Relaxed crystal structures

CaGa2O4 (P2/m), relaxed in r2SCAN:
{"group": "P2/m", "cell": {"a": 4.981, "b": 3.056, "c": 5.637, "beta": 106.31}, "sites": [["Ca", "1f", 0, 0.5, 0.5], ["Ga", "1a", 0, 0, 0], ["Ga", "1e", 0.5, 0.5, 0], ["O", "2m", 0.7386, 0, 0.2056], ["O", "2n", 0.2285, 0.5, 0.1871]]}
